Relaxed surfaces of ScNb2C3 (P-3m1)

Miller indices refer to the conventional cell with roughly a = 3.2 Å, c = 7.8 Å. A slab's termination, or an adsorbate's site, needn't be the most stable one. Unless it was free, the lattice is the bulk crystal's, which may come from another functional.

A (01-12) slab (12 C, 8 Nb and 4 Sc atoms), relaxed in r2SCAN:
24
Lattice="3.1934 0 0 0 9.6219 0 0 0 21.7969" pbc="T T F"
C 1.597 1.723 7.441
C 1.597 4.821 7.505
C 1.597 7.925 7.528
Sc 0 9.621 7.495
Nb 0 3.211 7.624
Nb 0 6.391 7.682
C 0 3.263 9.69
C 0 6.386 9.744
Sc 1.597 1.571 9.772
Nb 1.597 4.823 9.815
Nb 1.597 8.003 9.798
C 0 9.544 9.782
Sc 0 3.198 12.024
C 1.597 4.847 12.015
Nb 0 6.388 11.999
Nb 0 9.568 11.981
C 1.597 1.506 12.107
C 1.597 8.005 12.052
Nb 1.597 8 14.115
Nb 1.597 1.558 14.173
Sc 1.597 4.771 14.302
C 0 6.467 14.268
C 0 9.57 14.292
C 0 3.046 14.356

A (01-12) slab with H added as an adsorbate (24 C, 1 H, 16 Nb and 8 Sc atoms), relaxed in r2SCAN with the first 24 atoms held:
49
Lattice="6.3869 0 0 0 9.6219 0 0 0 21.7969" pbc="T T F"
C 1.597 1.723 6.191
C 4.79 1.723 6.191
Sc 0 9.621 6.245
Sc 3.193 9.621 6.245
C 1.597 4.821 6.255
C 4.79 4.821 6.255
C 1.597 7.925 6.278
C 4.79 7.925 6.278
Nb 0 3.211 6.374
Nb 3.193 3.211 6.374
Nb 0 6.391 6.432
Nb 3.193 6.391 6.432
C 0 3.263 8.44
C 3.193 3.263 8.44
Sc 1.597 1.571 8.522
Sc 4.79 1.571 8.522
C 0 6.386 8.494
C 3.193 6.386 8.494
Nb 1.597 8.003 8.548
Nb 4.79 8.003 8.548
C 0 9.544 8.532
C 3.193 9.544 8.532
Nb 1.597 4.823 8.565
Nb 4.79 4.823 8.565
Nb 0 6.391 10.743
Nb 3.193 6.397 10.735
Nb 0 9.56 10.734
Nb 3.193 9.557 10.728
Sc 0 3.213 10.791
Sc 3.193 3.2 10.766
C 1.596 4.847 10.774
C 4.791 4.847 10.774
C 1.596 8.001 10.805
C 4.79 8.001 10.805
C 1.595 1.512 10.872
C 4.792 1.512 10.872
Nb 1.643 1.508 12.91
Nb 4.745 1.508 12.91
Nb 1.594 7.988 12.866
Nb 4.793 7.988 12.866
Sc 1.616 4.794 13.03
Sc 4.771 4.794 13.03
C 0 6.47 13.018
C 3.193 6.467 13.03
C 0 9.564 13.043
C 3.193 3.034 13.107
C 3.193 9.576 13.062
C 0 3.088 13.18
H 0.003 3.462 14.238

A (01-12) slab (24 C, 16 Nb and 8 Sc atoms), relaxed in HSE06+D4 with the first 24 atoms held:
48
Lattice="6.3869 0 0 0 9.6219 0 0 0 21.7969" pbc="T T F"
C 1.597 1.723 6.191
C 4.79 1.723 6.191
Sc 0 9.621 6.245
Sc 3.193 9.621 6.245
C 1.597 4.821 6.255
C 4.79 4.821 6.255
C 1.597 7.925 6.278
C 4.79 7.925 6.278
Nb 0 3.211 6.374
Nb 3.193 3.211 6.374
Nb 0 6.391 6.432
Nb 3.193 6.391 6.432
C 0 3.263 8.44
C 3.193 3.263 8.44
Sc 1.597 1.571 8.522
Sc 4.79 1.571 8.522
C 0 6.386 8.494
C 3.193 6.386 8.494
Nb 1.597 8.003 8.548
Nb 4.79 8.003 8.548
C 0 9.544 8.532
C 3.193 9.544 8.532
Nb 1.597 4.823 8.565
Nb 4.79 4.823 8.565
Sc 0 3.195 10.736
Sc 3.193 3.195 10.736
C 1.597 4.836 10.719
C 4.79 4.836 10.719
Nb 0 6.402 10.699
Nb 3.193 6.402 10.699
Nb 0 9.54 10.698
Nb 3.193 9.54 10.698
C 1.597 1.498 10.822
C 4.79 1.498 10.822
C 1.597 7.999 10.757
C 4.79 7.999 10.757
Nb 1.597 7.99 12.804
Nb 4.79 7.99 12.804
Nb 1.597 1.555 12.862
Nb 4.79 1.555 12.862
C 0 3.018 13.032
C 3.193 3.018 13.032
Sc 1.597 4.77 12.979
Sc 4.79 4.77 12.979
C 0 6.456 12.959
C 3.193 6.456 12.959
C 0 9.553 12.967
C 3.193 9.553 12.967

A (01-12) slab with H added as an adsorbate (24 C, 1 H, 16 Nb and 8 Sc atoms), relaxed in HSE06+D4 with the first 24 atoms held:
49
Lattice="6.3869 0 0 0 9.6219 0 0 0 21.7969" pbc="T T F"
C 1.597 1.723 6.191
C 4.79 1.723 6.191
Sc 0 9.621 6.245
Sc 3.193 9.621 6.245
C 1.597 4.821 6.255
C 4.79 4.821 6.255
C 1.597 7.925 6.278
C 4.79 7.925 6.278
Nb 0 3.211 6.374
Nb 3.193 3.211 6.374
Nb 0 6.391 6.432
Nb 3.193 6.391 6.432
C 0 3.263 8.44
C 3.193 3.263 8.44
Sc 1.597 1.571 8.522
Sc 4.79 1.571 8.522
C 0 6.386 8.494
C 3.193 6.386 8.494
Nb 1.597 8.003 8.548
Nb 4.79 8.003 8.548
C 0 9.544 8.532
C 3.193 9.544 8.532
Nb 1.597 4.823 8.565
Nb 4.79 4.823 8.565
Sc 3.193 3.194 10.733
C 1.595 4.835 10.727
C 4.792 4.835 10.728
Nb 0 6.406 10.703
Nb 3.193 6.409 10.687
Nb 0 9.53 10.699
Nb 3.193 9.525 10.692
C 1.593 1.497 10.834
C 4.793 1.497 10.834
Sc 0 3.211 10.762
C 1.597 7.991 10.757
C 4.79 7.991 10.757
Nb 1.647 1.488 12.844
Nb 4.741 1.487 12.845
Nb 1.597 7.97 12.803
Nb 4.79 7.97 12.803
C 3.193 3.011 13.024
Sc 1.616 4.785 12.96
Sc 4.77 4.785 12.961
C 0 6.468 12.95
C 3.193 6.47 12.977
C 0 9.557 12.969
C 3.194 9.571 12.996
C 0 3.077 13.109
H 0.008 3.35 14.196
